Relaxed structures from a DFT study of Re on Mo's site at the 1/2⟨111⟩ screw dislocation in Mo (Im-3m)

They can include metastable forms and reference structures, such as a clean host or a free molecule. Learned potentials proposed many of the starting structures, and made any amorphous part.

The defect in the dipole's cell (Mo692Re), relaxed in PBEsol with the first 510 atoms held:
693
Lattice="26.8772 -24.396 1.3538 26.8772 24.396 -1.3538 0 0 8.1315" pbc="T T T"
Mo 27.551 21.079 -1.038
Mo 37.763 12.198 -0.619
Mo 18.612 9.994 -0.378
Mo 33.944 9.976 -0.445
Mo 33.944 14.419 -0.445
Mo 18.619 5.584 -0.28
Mo 22.465 7.778 -0.258
Mo 30.125 7.75 -0.296
Mo 26.304 9.98 -0.275
Mo 22.466 12.197 -0.3
Mo 30.128 12.197 -0.337
Mo 26.304 14.414 -0.275
Mo 22.464 16.616 -0.258
Mo 30.125 16.645 -0.294
Mo 30.104 3.303 -0.164
Mo 26.291 5.543 -0.197
Mo 26.291 18.851 -0.195
Mo 30.104 21.093 -0.162
Mo 18.591 1.157 -0.052
Mo 9.552 3.385 -0.087
Mo 22.445 3.35 -0.132
Mo 26.25 1.105 -0.048
Mo 26.25 23.29 -0.046
Mo 9.573 7.785 0.066
Mo 18.54 -3.298 0.217
Mo 14.756 -1.093 0.219
Mo 40.31 7.77 0.152
Mo 13.46 5.582 0.335
Mo 13.452 9.99 0.295
Mo 36.489 9.981 0.348
Mo 36.489 14.414 0.348
Mo 4.481 -1.073 0.375
Mo 50.574 -1.123 0.409
Mo 14.707 -5.544 0.492
Mo 8.275 1.167 0.533
Mo 17.328 7.789 0.514
Mo 32.672 7.75 0.537
Mo 32.672 12.197 0.495
Mo 32.671 16.646 0.538
Mo 4.43 3.369 0.609
Mo 21.183 9.991 0.593
Mo 28.854 9.975 0.601
Mo 25.027 12.197 0.622
Mo 21.183 14.403 0.593
Mo 28.854 14.42 0.602
Mo 10.887 -7.77 0.749
Mo 13.476 1.164 0.683
Mo 17.332 3.379 0.684
Mo 28.844 5.531 0.683
Mo 46.68 5.524 0.719
Mo 21.181 5.573 0.682
Mo 25.023 7.767 0.661
Mo 25.022 16.627 0.661
Mo 28.843 18.864 0.685
Mo 10.882 -3.336 0.824
Mo 28.804 1.088 0.845
Mo 24.998 3.333 0.777
Mo 8.274 5.585 0.841
Mo 24.997 21.062 0.779
Mo 24.946 -1.106 0.948
Mo 21.143 1.14 0.86
Mo 42.856 7.758 0.922
Mo 7.066 -5.528 0.996
Mo 17.288 -1.068 1.019
Mo 24.905 -18.852 1.096
Mo 24.905 -5.544 1.097
Mo 21.092 -3.304 1.065
Mo 12.16 3.405 1.129
Mo 12.16 7.783 1.13
Mo 39.037 9.986 1.128
Mo 32.578 -18.811 1.182
Mo 21.071 -16.646 1.194
Mo 28.732 -16.617 1.158
Mo 24.893 -14.415 1.175
Mo 21.069 -12.198 1.237
Mo 28.731 -12.198 1.2
Mo 24.893 -9.98 1.175
Mo 21.071 -7.75 1.196
Mo 28.732 -7.779 1.159
Mo 7.031 -1.067 1.238
Mo 17.253 -14.42 1.345
Mo 32.585 -14.402 1.279
Mo 17.252 -9.977 1.346
Mo 17.254 -5.528 1.26
Mo 35.217 7.758 1.334
Mo 16.033 9.992 1.327
Mo 35.216 12.198 1.302
Mo 35.217 16.638 1.335
Mo 13.438 -3.337 1.432
Mo 3.176 1.141 1.397
Mo 49.269 1.088 1.41
Mo 16.046 5.584 1.418
Mo 31.4 9.973 1.448
Mo 31.4 14.422 1.449
Mo 13.434 -12.198 1.52
Mo 13.433 -7.771 1.506
Mo 31.394 5.524 1.536
Mo 19.9 7.787 1.502
Mo 23.747 9.985 1.53
Mo 19.897 12.197 1.456
Mo 27.58 12.197 1.513
Mo 23.747 14.409 1.53
Mo 31.394 18.871 1.538
Mo 10.846 1.166 1.581
Mo 6.988 3.379 1.576
Mo 19.891 3.368 1.649
Mo 23.737 5.558 1.61
Mo 27.576 7.757 1.552
Mo 27.576 16.637 1.553
Mo 23.736 18.836 1.611
Mo 16.045 1.166 1.726
Mo 27.551 3.316 1.671
Mo 27.551 21.079 1.672
Mo 27.5 -23.273 1.845
Mo 9.613 -5.544 1.763
Mo 27.5 -1.123 1.845
Mo 23.697 1.122 1.766
Mo 23.645 -21.079 1.938
Mo 23.645 -3.317 1.94
Mo 19.838 -1.074 1.882
Mo 10.861 5.582 1.923
Mo 41.585 9.981 1.909
Mo 27.46 -18.837 2
Mo 27.46 -5.559 2.001
Mo 5.78 -3.297 2.04
Mo 9.564 -1.092 2.039
Mo 23.621 -16.638 2.058
Mo 31.297 -16.608 2.109
Mo 27.449 -14.409 2.081
Mo 23.616 -12.198 2.098
Mo 27.449 -9.986 2.081
Mo 23.62 -7.758 2.059
Mo 19.802 -5.525 2.075
Mo 15.989 -3.308 2.129
Mo 37.763 7.77 2.105
Mo 37.763 12.198 2.091
Mo 19.796 -14.423 2.162
Mo 31.3 -12.198 2.155
Mo 19.796 -9.974 2.163
Mo 1.927 -1.089 2.201
Mo 14.747 7.785 2.193
Mo 35.164 -14.403 2.285
Mo 15.981 -12.198 2.309
Mo 15.98 -7.759 2.277
Mo 51.823 1.105 2.303
Mo 5.729 1.157 2.31
Mo 14.768 3.384 2.347
Mo 18.612 9.994 2.332
Mo 33.944 9.976 2.265
Mo 33.944 14.419 2.266
Mo 47.969 3.303 2.419
Mo 18.619 5.584 2.431
Mo 30.125 7.75 2.415
Mo 26.304 9.98 2.436
Mo 22.466 12.197 2.411
Mo 30.128 12.197 2.373
Mo 26.304 14.414 2.436
Mo 30.125 16.645 2.417
Mo 12.16 -9.986 2.483
Mo 12.16 -5.555 2.483
Mo 12.159 -1.109 2.486
Mo 30.104 3.303 2.546
Mo 26.291 5.543 2.514
Mo 22.465 7.778 2.452
Mo 22.464 16.616 2.452
Mo 26.291 18.851 2.515
Mo 30.104 21.093 2.549
Mo 9.552 3.385 2.624
Mo 22.445 3.35 2.579
Mo 26.25 1.105 2.663
Mo 18.591 1.157 2.659
Mo 26.25 23.29 2.665
Mo 26.199 -21.062 2.832
Mo 8.331 -3.307 2.838
Mo 26.198 -3.333 2.834
Mo 22.392 -1.089 2.766
Mo 9.573 7.785 2.777
Mo 22.353 -18.865 2.926
Mo 30.016 -18.822 2.929
Mo 26.174 -16.628 2.949
Mo 26.174 -7.768 2.95
Mo 22.352 -5.531 2.928
Mo 18.54 -3.298 2.928
Mo 14.756 -1.093 2.93
Mo 40.31 7.77 2.862
Mo 22.342 -14.42 3.009
Mo 30.013 -14.404 3.018
Mo 26.17 -12.198 2.989
Mo 22.342 -9.975 3.01
Mo 30.013 -9.992 3.018
Mo 13.46 5.582 3.046
Mo 13.452 9.99 3.005
Mo 18.525 -16.647 3.072
Mo 33.869 -16.606 3.099
Mo 18.525 -12.198 3.116
Mo 18.525 -7.75 3.074
Mo 4.481 -1.073 3.086
Mo 50.574 -1.123 3.12
Mo 36.489 9.981 3.058
Mo 36.489 14.414 3.059
Mo 14.707 -5.544 3.203
Mo 8.275 1.167 3.243
Mo 17.328 7.789 3.224
Mo 32.672 7.75 3.247
Mo 32.672 12.197 3.205
Mo 32.671 16.646 3.249
Mo 37.745 -14.406 3.317
Mo 14.708 -9.982 3.263
Mo 4.43 3.369 3.32
Mo 21.183 9.991 3.303
Mo 28.854 9.975 3.312
Mo 25.027 12.197 3.332
Mo 21.183 14.403 3.303
Mo 28.854 14.42 3.313
Mo 13.476 1.164 3.394
Mo 17.332 3.379 3.394
Mo 28.844 5.531 3.393
Mo 46.68 5.524 3.429
Mo 21.181 5.573 3.393
Mo 25.023 7.767 3.371
Mo 25.022 16.627 3.372
Mo 28.844 18.864 3.396
Mo 10.887 -7.77 3.459
Mo 10.882 -3.336 3.535
Mo 24.998 3.333 3.488
Mo 24.997 21.062 3.489
Mo 21.143 1.14 3.571
Mo 28.804 1.088 3.556
Mo 8.274 5.585 3.552
Mo 42.856 7.758 3.633
Mo 28.753 -21.045 3.743
Mo 7.066 -5.528 3.707
Mo 17.288 -1.068 3.73
Mo 24.946 -1.106 3.658
Mo 24.905 -18.852 3.806
Mo 24.905 -5.544 3.808
Mo 21.092 -3.304 3.775
Mo 12.16 3.405 3.839
Mo 12.16 7.783 3.84
Mo 39.037 9.986 3.839
Mo 32.578 -18.811 3.893
Mo 21.071 -16.646 3.905
Mo 28.732 -16.617 3.869
Mo 24.893 -14.415 3.885
Mo 21.069 -12.198 3.948
Mo 28.731 -12.198 3.911
Mo 24.893 -9.98 3.886
Mo 21.071 -7.75 3.906
Mo 28.732 -7.779 3.869
Mo 7.031 -1.067 3.949
Mo 32.585 -14.402 3.989
Mo 17.254 -5.528 3.97
Mo 35.217 7.758 4.045
Mo 16.033 9.992 4.037
Mo 35.216 12.198 4.013
Mo 35.217 16.638 4.045
Mo 17.253 -14.42 4.055
Mo 17.253 -9.977 4.056
Mo 13.438 -3.337 4.143
Mo 3.176 1.141 4.108
Mo 49.269 1.088 4.12
Mo 16.046 5.584 4.129
Mo 13.434 -12.198 4.23
Mo 13.433 -7.771 4.217
Mo 31.394 5.524 4.246
Mo 19.9 7.787 4.213
Mo 23.747 9.985 4.24
Mo 31.4 9.973 4.158
Mo 19.897 12.197 4.166
Mo 27.58 12.197 4.223
Mo 23.747 14.409 4.24
Mo 31.4 14.422 4.159
Mo 31.394 18.871 4.248
Mo 10.846 1.166 4.292
Mo 6.988 3.379 4.286
Mo 23.737 5.558 4.321
Mo 27.576 7.757 4.262
Mo 27.576 16.637 4.264
Mo 23.736 18.836 4.321
Mo 16.045 1.166 4.437
Mo 27.551 3.316 4.381
Mo 19.891 3.368 4.359
Mo 27.551 21.079 4.383
Mo 9.613 -5.544 4.473
Mo 23.697 1.122 4.476
Mo 27.5 -23.273 4.556
Mo 23.645 -21.079 4.649
Mo 19.838 -1.074 4.593
Mo 27.5 -1.123 4.556
Mo 10.861 5.582 4.634
Mo 41.585 9.981 4.619
Mo 27.46 -18.837 4.71
Mo 27.46 -5.559 4.711
Mo 23.645 -3.317 4.651
Mo 9.564 -1.092 4.749
Mo 23.621 -16.638 4.768
Mo 31.297 -16.608 4.82
Mo 27.449 -14.409 4.792
Mo 23.616 -12.198 4.809
Mo 27.449 -9.986 4.792
Mo 23.62 -7.758 4.77
Mo 19.802 -5.525 4.785
Mo 5.78 -3.298 4.751
Mo 15.989 -3.308 4.839
Mo 37.763 7.77 4.815
Mo 37.763 12.198 4.802
Mo 19.796 -14.423 4.873
Mo 31.3 -12.198 4.865
Mo 19.796 -9.974 4.874
Mo 1.927 -1.089 4.911
Mo 14.747 7.785 4.903
Mo 35.164 -14.403 4.996
Mo 15.981 -12.198 5.019
Mo 15.98 -7.759 4.987
Mo 51.823 1.105 5.013
Mo 5.729 1.157 5.021
Mo 18.612 9.994 5.043
Mo 33.944 9.976 4.976
Mo 33.944 14.419 4.976
Mo 47.969 3.303 5.129
Mo 14.768 3.384 5.058
Mo 18.619 5.584 5.141
Mo 30.125 7.75 5.125
Mo 26.304 9.98 5.146
Mo 22.466 12.197 5.121
Mo 30.128 12.197 5.084
Mo 26.304 14.414 5.146
Mo 30.125 16.645 5.127
Mo 12.16 -9.986 5.193
Mo 12.16 -5.555 5.193
Mo 12.159 -1.109 5.196
Mo 26.291 5.543 5.224
Mo 22.465 7.778 5.163
Mo 22.464 16.616 5.163
Mo 26.291 18.851 5.226
Mo 30.104 3.303 5.257
Mo 9.552 3.385 5.334
Mo 22.445 3.35 5.289
Mo 30.104 21.093 5.259
Mo 26.25 1.105 5.373
Mo 18.591 1.157 5.369
Mo 26.25 23.29 5.375
Mo 26.199 -21.062 5.543
Mo 8.331 -3.307 5.549
Mo 26.198 -3.333 5.544
Mo 22.392 -1.089 5.476
Mo 9.573 7.785 5.487
Mo 22.353 -18.865 5.636
Mo 30.016 -18.822 5.64
Mo 22.352 -5.531 5.639
Mo 18.54 -3.298 5.638
Mo 14.756 -1.093 5.64
Mo 40.31 7.77 5.573
Mo 26.174 -16.628 5.66
Mo 22.342 -14.42 5.719
Mo 30.013 -14.404 5.729
Mo 26.17 -12.198 5.7
Mo 22.342 -9.975 5.72
Mo 30.013 -9.992 5.729
Mo 26.174 -7.768 5.661
Mo 13.452 9.99 5.716
Mo 18.525 -16.647 5.783
Mo 33.869 -16.606 5.809
Mo 18.525 -12.198 5.827
Mo 18.525 -7.75 5.785
Mo 4.481 -1.073 5.796
Mo 50.574 -1.123 5.83
Mo 13.46 5.582 5.756
Mo 36.489 9.981 5.769
Mo 36.489 14.414 5.769
Mo 14.707 -5.544 5.913
Mo 17.328 7.789 5.935
Mo 32.672 12.197 5.916
Mo 37.745 -14.406 6.027
Mo 14.708 -9.982 5.973
Mo 8.275 1.167 5.954
Mo 4.43 3.369 6.03
Mo 32.672 7.75 5.958
Mo 21.183 9.991 6.014
Mo 28.854 9.975 6.022
Mo 25.027 12.197 6.043
Mo 21.183 14.403 6.014
Mo 28.854 14.42 6.024
Mo 32.671 16.646 5.96
Mo 13.476 1.164 6.105
Mo 17.332 3.379 6.105
Mo 28.844 5.531 6.104
Mo 46.68 5.524 6.14
Mo 21.181 5.573 6.103
Mo 25.023 7.767 6.082
Mo 25.022 16.627 6.083
Mo 28.844 18.864 6.107
Mo 10.887 -7.77 6.17
Mo 10.882 -3.336 6.245
Mo 24.998 3.333 6.198
Mo 24.997 21.062 6.2
Mo 21.143 1.14 6.281
Mo 28.804 1.088 6.266
Mo 8.274 5.585 6.262
Mo 42.856 7.758 6.343
Mo 7.066 -5.528 6.417
Mo 17.288 -1.068 6.44
Mo 24.946 -1.106 6.369
Mo 28.753 -21.045 6.454
Mo 24.905 -18.852 6.517
Mo 24.905 -5.544 6.518
Mo 21.092 -3.304 6.486
Mo 39.037 9.986 6.549
Mo 32.578 -18.811 6.603
Mo 21.071 -16.646 6.615
Mo 28.732 -16.617 6.579
Mo 24.893 -14.415 6.596
Mo 28.731 -12.198 6.621
Mo 24.893 -9.98 6.596
Mo 21.071 -7.75 6.617
Mo 28.732 -7.779 6.58
Mo 12.16 3.405 6.55
Mo 12.16 7.783 6.551
Mo 32.585 -14.402 6.7
Mo 21.069 -12.198 6.658
Mo 17.254 -5.528 6.681
Mo 7.031 -1.067 6.659
Mo 16.033 9.992 6.748
Mo 35.216 12.198 6.724
Mo 17.253 -14.42 6.766
Mo 17.253 -9.977 6.767
Mo 3.176 1.141 6.819
Mo 49.269 1.088 6.83
Mo 16.046 5.584 6.839
Mo 35.217 7.758 6.756
Mo 35.217 16.638 6.756
Mo 13.434 -12.198 6.941
Mo 13.433 -7.771 6.927
Mo 13.438 -3.337 6.854
Mo 19.9 7.787 6.924
Mo 31.4 9.973 6.869
Mo 19.897 12.197 6.877
Mo 27.58 12.197 6.934
Mo 31.4 14.422 6.87
Mo 10.846 1.166 7.003
Mo 6.988 3.379 6.997
Mo 31.394 5.524 6.957
Mo 23.737 5.558 7.032
Mo 27.576 7.757 6.973
Mo 23.747 9.985 6.951
Mo 23.747 14.409 6.951
Mo 27.576 16.637 6.974
Mo 23.736 18.836 7.032
Mo 31.394 18.871 6.959
Mo 16.045 1.166 7.148
Mo 27.551 3.316 7.092
Mo 19.891 3.368 7.07
Mo 9.613 -5.544 7.184
Mo 23.697 1.122 7.187
Mo 27.5 -23.273 7.266
Mo 19.838 -1.074 7.304
Mo 27.5 -1.123 7.266
Mo 10.861 5.582 7.345
Mo 41.585 9.981 7.329
Mo 23.645 -21.079 7.359
Mo 27.46 -18.837 7.421
Mo 27.46 -5.559 7.421
Mo 23.645 -3.317 7.361
Mo 23.621 -16.638 7.479
Mo 31.297 -16.608 7.53
Mo 27.449 -14.409 7.502
Mo 23.616 -12.198 7.519
Mo 27.449 -9.986 7.502
Mo 23.62 -7.758 7.48
Mo 19.802 -5.525 7.496
Mo 5.78 -3.297 7.462
Mo 15.989 -3.308 7.55
Mo 9.564 -1.092 7.46
Mo 37.763 7.77 7.526
Mo 19.796 -14.423 7.583
Mo 31.3 -12.198 7.575
Mo 19.796 -9.974 7.584
Mo 1.927 -1.089 7.622
Mo 14.747 7.785 7.614
Mo 35.164 -14.403 7.705
Mo 15.981 -12.198 7.729
Mo 15.98 -7.759 7.698
Mo 51.823 1.105 7.724
Mo 5.729 1.157 7.732
Mo 47.969 3.303 7.84
Mo 14.768 3.384 7.769
Mo 12.16 -9.986 7.904
Mo 12.16 -5.555 7.904
Mo 12.159 -1.109 7.907
Mo 22.392 -1.089 8.187
Mo 26.199 -21.062 8.253
Mo 22.353 -18.865 8.346
Mo 22.352 -5.531 8.349
Mo 8.33 -3.307 8.26
Mo 26.198 -3.333 8.254
Mo 30.016 -18.822 8.35
Mo 26.174 -16.628 8.37
Mo 22.342 -14.42 8.429
Mo 30.013 -14.404 8.439
Mo 26.17 -12.198 8.41
Mo 22.342 -9.975 8.43
Mo 30.013 -9.992 8.439
Mo 26.174 -7.768 8.371
Mo 18.525 -16.647 8.493
Mo 33.869 -16.606 8.519
Mo 18.525 -12.198 8.537
Mo 18.525 -7.75 8.495
Mo 37.745 -14.406 8.737
Mo 14.708 -9.982 8.684
Mo 28.753 -21.045 9.164
Mo 14.741 12.197 -0.55
Mo 18.611 14.402 -0.378
Mo 44.131 5.527 -0.096
Mo 40.314 3.335 0.075
Mo 33.873 -3.379 0.212
Mo 37.736 -1.176 0.189
Mo 46.765 -3.369 0.292
Mo 42.916 -1.168 0.371
Mo 36.49 5.544 0.407
Mo 46.714 1.072 0.526
Mo 17.321 12.197 0.467
Mo 37.745 -9.993 0.606
Mo 37.737 -5.592 0.567
Mo 36.441 1.092 0.68
Mo 32.657 3.297 0.682
Mo 21.179 18.822 0.682
Mo 41.623 -7.786 0.832
Mo 42.866 3.307 0.773
Mo 32.61 -1.158 0.949
Mo 28.753 -3.35 1.032
Mo 41.633 -3.385 0.986
Mo 45.493 -5.585 1.072
Mo 39.031 1.105 1.12
Mo 39.036 5.555 1.127
Mo 32.581 -5.583 1.179
Mo 49.32 -3.351 1.222
Mo 32.585 -9.994 1.279
Mo 36.446 -3.386 1.258
Mo 45.466 -1.158 1.302
Mo 16.033 14.403 1.326
Mo 36.449 -7.79 1.423
Mo 36.455 -12.198 1.45
Mo 35.209 3.306 1.481
Mo 19.899 16.608 1.502
Mo 40.329 -9.991 1.648
Mo 41.632 1.094 1.572
Mo 45.417 3.297 1.571
Mo 40.331 -5.583 1.683
Mo 31.359 1.073 1.727
Mo 41.583 5.543 1.848
Mo 44.203 -7.789 1.865
Mo 35.16 -1.165 1.876
Mo 31.31 -3.369 1.96
Mo 44.208 -3.378 2.039
Mo 31.298 -7.787 2.108
Mo 40.361 -1.148 2.058
Mo 35.154 -5.584 2.193
Mo 48.019 -1.142 2.214
Mo 37.759 3.338 2.177
Mo 14.741 12.197 2.161
Mo 35.164 -9.992 2.285
Mo 18.611 14.402 2.332
Mo 44.164 1.066 2.374
Mo 33.943 5.527 2.351
Mo 39.037 -12.199 2.482
Mo 39.036 -7.784 2.482
Mo 39.038 -3.398 2.47
Mo 33.909 1.066 2.59
Mo 44.131 5.528 2.615
Mo 30.056 -1.141 2.75
Mo 42.918 -5.582 2.767
Mo 40.315 3.337 2.785
Mo 30.018 -5.574 2.928
Mo 33.873 -3.379 2.922
Mo 37.722 -1.159 2.904
Mo 46.764 -3.369 3.003
Mo 33.876 -12.198 3.144
Mo 33.869 -7.788 3.098
Mo 42.92 -1.169 3.081
Mo 36.49 5.544 3.117
Mo 46.715 1.072 3.236
Mo 17.321 12.197 3.178
Mo 37.745 -9.992 3.317
Mo 37.741 -5.579 3.279
Mo 36.442 1.092 3.392
Mo 32.657 3.297 3.393
Mo 21.179 18.821 3.393
Mo 41.622 -7.784 3.542
Mo 42.866 3.307 3.484
Mo 28.753 -3.35 3.742
Mo 41.639 -3.386 3.698
Mo 32.608 -1.158 3.659
Mo 45.494 -5.584 3.784
Mo 39.039 1.115 3.83
Mo 39.037 5.555 3.838
Mo 32.58 -5.583 3.889
Mo 49.32 -3.351 3.933
Mo 32.585 -9.994 3.989
Mo 36.435 -3.385 3.972
Mo 45.465 -1.158 4.014
Mo 16.033 14.403 4.036
Mo 36.452 -7.783 4.132
Mo 36.455 -12.198 4.161
Mo 35.208 3.308 4.191
Mo 19.899 16.608 4.212
Mo 41.631 1.09 4.282
Mo 45.416 3.296 4.282
Mo 40.329 -9.992 4.358
Mo 40.333 -5.58 4.396
Mo 31.359 1.072 4.438
Mo 44.204 -7.789 4.575
Mo 35.153 -1.167 4.589
Mo 41.584 5.544 4.559
Mo 31.309 -3.368 4.67
Mo 31.297 -7.787 4.819
Mo 44.201 -3.379 4.75
Mo 40.348 -1.165 4.755
Mo 35.155 -5.581 4.906
Mo 48.018 -1.142 4.925
Mo 37.76 3.337 4.887
Mo 14.741 12.197 4.871
Mo 35.164 -9.992 4.995
Mo 18.612 14.402 5.042
Mo 44.164 1.066 5.084
Mo 33.943 5.527 5.061
Mo 39.037 -12.199 5.193
Mo 39.037 -7.784 5.192
Mo 39.037 -3.397 5.209
Mo 33.909 1.067 5.3
Mo 44.131 5.527 5.325
Mo 42.919 -5.586 5.479
Mo 30.055 -1.141 5.46
Mo 40.315 3.337 5.496
Mo 30.017 -5.574 5.638
Mo 33.865 -3.378 5.634
Mo 37.71 -1.14 5.599
Mo 46.764 -3.369 5.714
Mo 33.87 -7.788 5.808
Mo 42.913 -1.167 5.794
Mo 36.49 5.543 5.828
Mo 33.876 -12.198 5.854
Mo 46.714 1.072 5.947
Mo 17.321 12.198 5.888
Mo 37.745 -9.991 6.027
Mo 37.743 -5.582 5.991
Mo 36.442 1.096 6.102
Mo 32.656 3.297 6.103
Mo 21.179 18.821 6.103
Mo 42.865 3.305 6.194
Mo 41.625 -7.79 6.251
Mo 41.628 -3.388 6.412
Mo 32.608 -1.157 6.371
Mo 45.493 -5.585 6.494
Mo 28.753 -3.35 6.453
Mo 39.048 1.105 6.54
Mo 39.037 5.555 6.549
Mo 32.58 -5.583 6.6
Mo 49.32 -3.351 6.643
Mo 32.585 -9.994 6.699
Mo 36.441 -3.383 6.684
Mo 45.464 -1.159 6.724
Mo 16.034 14.402 6.747
Mo 36.451 -7.785 6.842
Mo 36.456 -12.198 6.871
Mo 35.207 3.308 6.902
Mo 19.899 16.608 6.923
Mo 41.633 1.092 6.994
Mo 45.417 3.296 6.992
Mo 40.329 -9.993 7.068
Mo 40.337 -5.594 7.107
Mo 31.36 1.073 7.149
Mo 44.204 -7.791 7.286
Mo 35.158 -1.166 7.3
Mo 41.584 5.544 7.269
Mo 31.308 -3.368 7.381
Mo 31.298 -7.787 7.53
Mo 44.2 -3.379 7.46
Mo 40.335 -1.181 7.469
Mo 35.155 -5.585 7.615
Mo 48.019 -1.142 7.635
Mo 37.761 3.335 7.598
Mo 35.163 -9.993 7.705
Mo 44.164 1.067 7.795
Mo 33.943 5.527 7.772
Mo 39.037 -12.199 7.903
Mo 39.037 -7.788 7.903
Re 39.038 -3.434 7.905
Mo 33.91 1.067 8.01
Mo 42.919 -5.586 8.189
Mo 30.055 -1.141 8.171
Mo 30.017 -5.574 8.349
Mo 33.87 -7.79 8.518
Mo 33.876 -12.198 8.565
